Relaxed structures: F-43m GaSb(110) on R-3m BaGeF6(01-12)

4 cells of GaSb(110) on 3 of BaGeF6(01-12), with [1-10] along [2-201]; the film is strained by +3.1% and −3.5% in the plane and +0.6% along its normal. The learned potential PET-MAD placed the film on the substrate, for up to three pairs of terminations. DFT then relaxed up to 6 Å on each side of the interface, with the rest of the substrate held and the rest of the film rigid, and the same atoms of each slab alone.

The interface (18 Ba, 108 F, 44 Ga, 18 Ge and 44 Sb atoms), relaxed in r2SCAN+rVV10:
232
Lattice="4.8121 7.2708 0 -9.6243 7.2708 0 0 0 56" pbc="T T F"
F -6.638 7.266 6.698
F -1.825 7.266 6.698
F 2.987 7.266 6.698
F 0.084 1.364 7.744
F -4.733 5.893 7.745
F 0.079 5.893 7.745
F -4.729 8.635 7.744
F 0.084 8.635 7.744
F -4.733 13.164 7.745
Ge -5.805 7.266 8.224
Ge -0.993 7.266 8.224
Ge 3.819 7.266 8.224
Ba -3.355 3.631 8.462
Ba 1.457 3.631 8.462
Ba -3.355 10.902 8.462
F -6.974 6.013 8.938
F -2.162 6.013 8.938
F 2.65 6.013 8.938
F -6.974 8.524 8.93
F -2.162 8.524 8.93
F 2.65 8.524 8.93
F -1.013 3.633 9.773
F -5.825 10.904 9.773
F -1.013 10.904 9.773
F -5.059 7.268 9.895
F -0.247 7.268 9.895
F 4.565 7.268 9.895
F 0.846 2.394 10.86
F -3.967 4.873 10.857
F 0.845 4.873 10.857
F -3.966 9.665 10.86
F 0.846 9.665 10.86
F -3.967 12.144 10.857
Ba -7.524 7.271 11.363
Ba -2.712 7.271 11.363
Ba 2.1 7.271 11.363
Ge -0.312 3.634 11.458
Ge -5.124 10.905 11.458
Ge -0.312 10.905 11.458
F -1.474 2.392 12.012
F -6.286 4.878 12.01
F -1.474 4.878 12.01
F -6.286 9.662 12.012
F -1.474 9.662 12.012
F -6.286 12.149 12.01
F -5.184 7.271 12.877
F -0.372 7.271 12.877
F 4.441 7.271 12.877
F -4.393 3.635 13.096
F 0.419 3.635 13.096
F -4.393 10.906 13.096
F -3.289 6.017 13.939
F 1.523 6.017 13.939
F -8.101 8.525 13.939
F -3.289 8.525 13.939
F 1.523 8.525 13.939
F -3.289 13.288 13.939
Ba -2.042 3.635 14.526
Ge -9.26 7.271 14.526
Ge -4.448 7.271 14.526
Ge 0.364 7.271 14.526
Ba -6.854 10.906 14.526
Ba -2.042 10.906 14.526
F -0.795 1.254 15.113
F -5.607 6.017 15.113
F -0.795 6.017 15.113
F -5.607 8.525 15.113
F -0.795 8.525 15.113
F -5.607 13.288 15.113
F -4.503 3.635 15.955
F 0.309 3.635 15.955
F -4.503 10.906 15.955
F -8.525 7.271 16.175
F -3.713 7.271 16.175
F 1.099 7.271 16.175
F -2.608 2.381 17.017
F -2.608 4.889 17.017
F 2.204 4.889 17.017
F -7.421 9.652 17.017
F -2.608 9.652 17.017
F -2.608 12.16 17.017
Ge -3.767 3.635 17.604
Ge 1.045 3.635 17.604
Ba -6.174 7.271 17.604
Ba -1.361 7.271 17.604
Ba 3.451 7.271 17.604
Ge -3.768 10.906 17.604
F -0.114 2.381 18.192
F -4.927 4.889 18.192
F -0.114 4.889 18.192
F -4.926 9.652 18.192
F -0.114 9.652 18.192
F -4.926 12.16 18.192
F -8.634 7.271 19.034
F -3.822 7.271 19.034
F 0.99 7.271 19.034
F -3.032 3.635 19.253
F 1.78 3.635 19.253
F -3.032 10.906 19.253
F -6.712 6.094 20.134
F -1.883 6.082 20.138
F -6.788 8.575 20.092
F -1.965 8.564 20.098
F 2.822 8.56 20.132
F 2.884 6.068 20.159
Ba -0.673 3.655 20.748
Ge -7.914 7.313 20.678
Ge -3.089 7.299 20.676
Ge 1.691 7.295 20.691
Ba -5.474 10.936 20.695
Ba -0.67 10.922 20.709
F 0.478 1.246 21.22
F -4.31 8.479 21.239
F -4.16 5.999 21.288
F 0.58 6.018 21.315
F 0.468 8.485 21.262
F -4.224 13.315 21.279
F -3.014 3.504 22.112
F -3.148 10.809 22.096
F 1.692 3.552 22.167
F -7.231 7.424 22.347
F -2.385 7.387 22.363
F 2.379 7.365 22.378
F -6.204 5.072 22.827
F -5.864 9.728 23.067
F -6.138 12.206 23.183
F -1.352 4.99 23.299
F -1.148 9.875 23.283
F -1.101 2.53 23.367
Ba -4.905 7.26 23.672
Ba -0.087 7.33 23.714
Ba 4.694 7.342 23.678
Ge -2.429 11.115 23.744
Ge -7.133 10.821 23.797
Ge -2.475 3.64 23.853
F -3.766 4.847 24.095
F -3.649 12.401 24.062
F -8.014 9.325 24.257
F 1.363 9.446 24.271
F -3.397 9.791 24.43
F 1.311 4.699 24.453
F -1.58 11.674 25.185
F -6.167 10.721 25.34
F -1.964 3.78 25.53
Sb -3.804 6.174 27.113
Sb 3.254 6.287 27.082
Sb -1.362 9.56 27.089
Sb 0.712 2.5 27.16
Ga -6.57 10.929 27.479
Ga -3.957 3.588 27.694
Ga -8.87 7.242 27.864
Ga -1.536 7.114 27.987
Sb -4.974 9.764 29.341
Ga -2.454 10.543 29.341
Ga -4.864 7.08 29.391
Sb -7.268 5.981 29.482
Ga 2.355 7.072 29.469
Sb -2.531 2.465 29.587
Ga -0.041 3.244 29.564
Sb -0.005 5.916 29.659
Sb -3.737 6.109 31.628
Sb 3.525 6.072 31.643
Sb -1.348 9.7 31.631
Ga -6.034 10.652 31.63
Sb 1.165 2.37 31.712
Ga -3.734 3.421 31.723
Ga -8.453 6.966 31.668
Ga -1.279 7.023 31.709
Sb -2.494 2.42 33.842
Ga -0.057 3.371 33.842
Sb -7.306 6.055 33.842
Sb -0.088 6.055 33.842
Ga -4.869 7.006 33.842
Ga 2.349 7.006 33.842
Sb -4.9 9.691 33.842
Ga -2.463 10.642 33.842
Sb 1.115 2.42 36.015
Ga -3.666 3.371 36.015
Sb -3.697 6.055 36.015
Sb 3.521 6.055 36.015
Ga -8.478 7.006 36.015
Ga -1.26 7.006 36.015
Sb -1.291 9.691 36.015
Ga -6.072 10.642 36.015
Sb -2.494 2.42 38.188
Ga -0.057 3.371 38.188
Sb -7.306 6.055 38.188
Sb -0.088 6.055 38.188
Ga -4.869 7.006 38.188
Ga 2.349 7.006 38.188
Sb -4.9 9.691 38.188
Ga -2.463 10.642 38.188
Sb 1.115 2.42 40.361
Ga -3.666 3.371 40.361
Sb -3.697 6.055 40.361
Sb 3.521 6.055 40.361
Ga -8.478 7.006 40.361
Ga -1.26 7.006 40.361
Sb -1.291 9.691 40.361
Ga -6.072 10.642 40.361
Sb -2.494 2.42 42.534
Ga -0.057 3.371 42.534
Sb -7.306 6.055 42.534
Sb -0.088 6.055 42.534
Ga -4.869 7.006 42.534
Ga 2.349 7.006 42.534
Sb -4.9 9.691 42.534
Ga -2.463 10.642 42.534
Sb 1.101 2.437 44.725
Ga -3.672 3.387 44.69
Sb -3.711 6.073 44.725
Sb 3.507 6.073 44.725
Ga -8.485 7.022 44.69
Ga -1.266 7.022 44.69
Sb -1.305 9.708 44.725
Ga -6.078 10.658 44.69
Sb -2.481 2.418 46.844
Sb -7.293 6.054 46.844
Sb -0.075 6.054 46.844
Sb -4.887 9.689 46.844
Ga -0.031 3.363 46.969
Ga -4.843 6.999 46.969
Ga 2.375 6.998 46.969
Ga -2.437 10.634 46.969
Ga -4.053 3.633 48.549
Ga -8.865 7.268 48.549
Ga -1.647 7.268 48.549
Ga -6.459 10.904 48.549
Sb 0.918 2.525 49.323
Sb -3.894 6.16 49.323
Sb 3.325 6.16 49.323
Sb -1.488 9.796 49.323

The strained slab of F-43m GaSb(110) alone (44 Ga and 44 Sb atoms), relaxed in r2SCAN+rVV10:
88
Lattice="4.8121 7.2708 0 -9.6243 7.2708 0 0 0 35.84" pbc="T T F"
Sb 0.869 2.642 6.781
Sb -3.944 6.279 6.781
Sb 3.274 6.278 6.78
Sb -1.538 9.914 6.781
Ga -4.099 3.743 7.548
Ga -8.911 7.377 7.548
Ga -1.693 7.378 7.549
Ga -6.505 11.013 7.549
Ga -0.072 3.485 9.141
Ga -4.884 7.121 9.141
Ga 2.334 7.121 9.141
Ga -2.478 10.756 9.141
Sb -2.527 2.539 9.261
Sb -7.339 6.174 9.261
Sb -0.121 6.174 9.261
Sb -4.933 9.809 9.261
Sb 1.059 2.563 11.378
Ga -3.716 3.514 11.426
Sb -3.753 6.198 11.378
Sb 3.464 6.198 11.377
Ga -8.528 7.15 11.426
Ga -1.309 7.149 11.426
Sb -1.348 9.834 11.377
Ga -6.121 10.785 11.426
Sb -2.536 2.548 13.575
Ga -0.099 3.498 13.576
Sb -7.348 6.183 13.575
Sb -0.13 6.183 13.575
Ga -4.911 7.134 13.576
Ga 2.307 7.134 13.576
Sb -4.942 9.819 13.575
Ga -2.505 10.769 13.576
Sb 1.073 2.548 15.748
Ga -3.708 3.498 15.748
Sb -3.739 6.183 15.748
Sb 3.479 6.183 15.748
Ga -8.52 7.134 15.748
Ga -1.302 7.134 15.748
Sb -1.333 9.819 15.748
Ga -6.114 10.769 15.748
Sb -2.536 2.548 17.921
Ga -0.099 3.498 17.922
Sb -7.348 6.183 17.921
Sb -0.13 6.183 17.921
Ga -4.911 7.134 17.922
Ga 2.307 7.134 17.922
Sb -4.942 9.819 17.921
Ga -2.505 10.769 17.922
Sb 1.073 2.548 20.094
Ga -3.708 3.498 20.095
Sb -3.739 6.183 20.094
Sb 3.479 6.183 20.094
Ga -8.52 7.134 20.095
Ga -1.302 7.134 20.095
Sb -1.333 9.819 20.094
Ga -6.114 10.769 20.095
Sb -2.536 2.548 22.267
Ga -0.099 3.498 22.268
Sb -7.348 6.183 22.267
Sb -0.13 6.183 22.267
Ga -4.911 7.134 22.268
Ga 2.307 7.134 22.268
Sb -4.942 9.819 22.267
Ga -2.505 10.769 22.268
Ga -3.714 3.515 24.423
Ga -8.527 7.15 24.423
Ga -1.308 7.15 24.423
Ga -6.12 10.785 24.423
Sb 1.059 2.565 24.458
Sb -3.753 6.2 24.458
Sb 3.465 6.2 24.458
Sb -1.347 9.836 24.458
Sb -2.523 2.546 26.577
Sb -7.335 6.181 26.577
Sb -0.117 6.181 26.577
Sb -4.929 9.817 26.577
Ga -0.073 3.491 26.702
Ga -4.885 7.126 26.702
Ga 2.333 7.126 26.702
Ga -2.479 10.761 26.702
Ga -4.095 3.76 28.282
Ga -8.907 7.396 28.282
Ga -1.689 7.396 28.282
Ga -6.501 11.031 28.282
Sb 0.876 2.653 29.056
Sb -3.936 6.288 29.056
Sb 3.283 6.288 29.056
Sb -1.53 9.923 29.056
